Relaxed crystal structures

Cr5B3 (I4/mcm), relaxed in PBEsol:
{"group": "I4/mcm", "cell": {"a": 5.385, "c": 9.847}, "sites": [["Cr", "4c", 0, 0, 0], ["Cr", "16l", 0.1709, 0.6709, 0.1463], ["B", "4a", 0, 0, 0.25], ["B", "8h", 0.3815, 0.8815, 0]]}

Hf5Ga3 (I4/mcm), relaxed in r2SCAN:
{"group": "I4/mcm", "cell": {"a": 7.11, "c": 12.32}, "sites": [["Hf", "4c", 0, 0, 0], ["Hf", "16l", 0.1633, 0.6633, 0.1516], ["Ga", "4a", 0, 0, 0.25], ["Ga", "8h", 0.3674, 0.8674, 0]]}

Hf5Ga3 (I4/mcm), relaxed in PBEsol:
{"group": "I4/mcm", "cell": {"a": 7.07, "c": 12.13}, "sites": [["Hf", "4c", 0, 0, 0], ["Hf", "16l", 0.1586, 0.6586, 0.1535], ["Ga", "4a", 0, 0, 0.25], ["Ga", "8h", 0.3638, 0.8638, 0]]}

Ti5Ga3 (I4/mcm), relaxed in r2SCAN:
{"group": "I4/mcm", "cell": {"a": 6.822, "c": 11.328}, "sites": [["Ti", "4c", 0, 0, 0], ["Ti", "16l", 0.1637, 0.6637, 0.1558], ["Ga", "4a", 0, 0, 0.25], ["Ga", "8h", 0.3665, 0.8665, 0]]}
